Relaxed structures: MgTe/CdSe on CdSe0.625Te0.375(001)

Each layer is strained to the substrate's lattice, and an alloy is one quasirandom cell.

Bulk MgTe, strained in its (001) plane (MgTe), relaxed in r2SCAN+rVV10:
{"group": "C2", "cell": {"a": 6.27, "b": 6.27, "c": 4.581, "beta": 133.18}, "sites": [["Mg", "2b", 0, 0.8749, 0.5], ["Te", "2a", 0, 0.1251, 0]]}

Bulk CdSe, strained in its (001) plane (CdSe), relaxed in r2SCAN+rVV10:
{"group": "I-4m2", "cell": {"a": 4.434, "c": 5.874}, "sites": [["Cd", "2d", 0, 0.5, 0.75], ["Se", "2b", 0, 0, 0.5]]}

A superlattice of the two layers (6 Cd, 6 Mg, 6 Se and 6 Te atoms), relaxed in r2SCAN:
24
Lattice="4.4336 0 0 0 4.4336 0 0 0 37.6283" pbc="T T T"
Mg 0 0 0.856
Te 2.217 0 2.512
Mg 2.217 2.217 4.172
Te 0 2.217 5.84
Mg 0 0 7.504
Te 2.217 0 9.171
Mg 2.217 2.217 10.835
Te 0 2.217 12.501
Mg 0 0 14.164
Te 2.217 0 15.829
Mg 2.216 2.217 17.492
Te 0 2.216 19.142
Cd 0 0 20.866
Se 2.217 0 22.356
Cd 2.217 2.217 23.833
Se 0 2.217 25.308
Cd 0 0 26.782
Se 2.217 0 28.259
Cd 2.217 2.217 29.733
Se 0 2.217 31.21
Cd 0 0 32.685
Se 2.217 0 34.164
Cd 2.217 2.217 35.642
Se 0 2.217 37.136
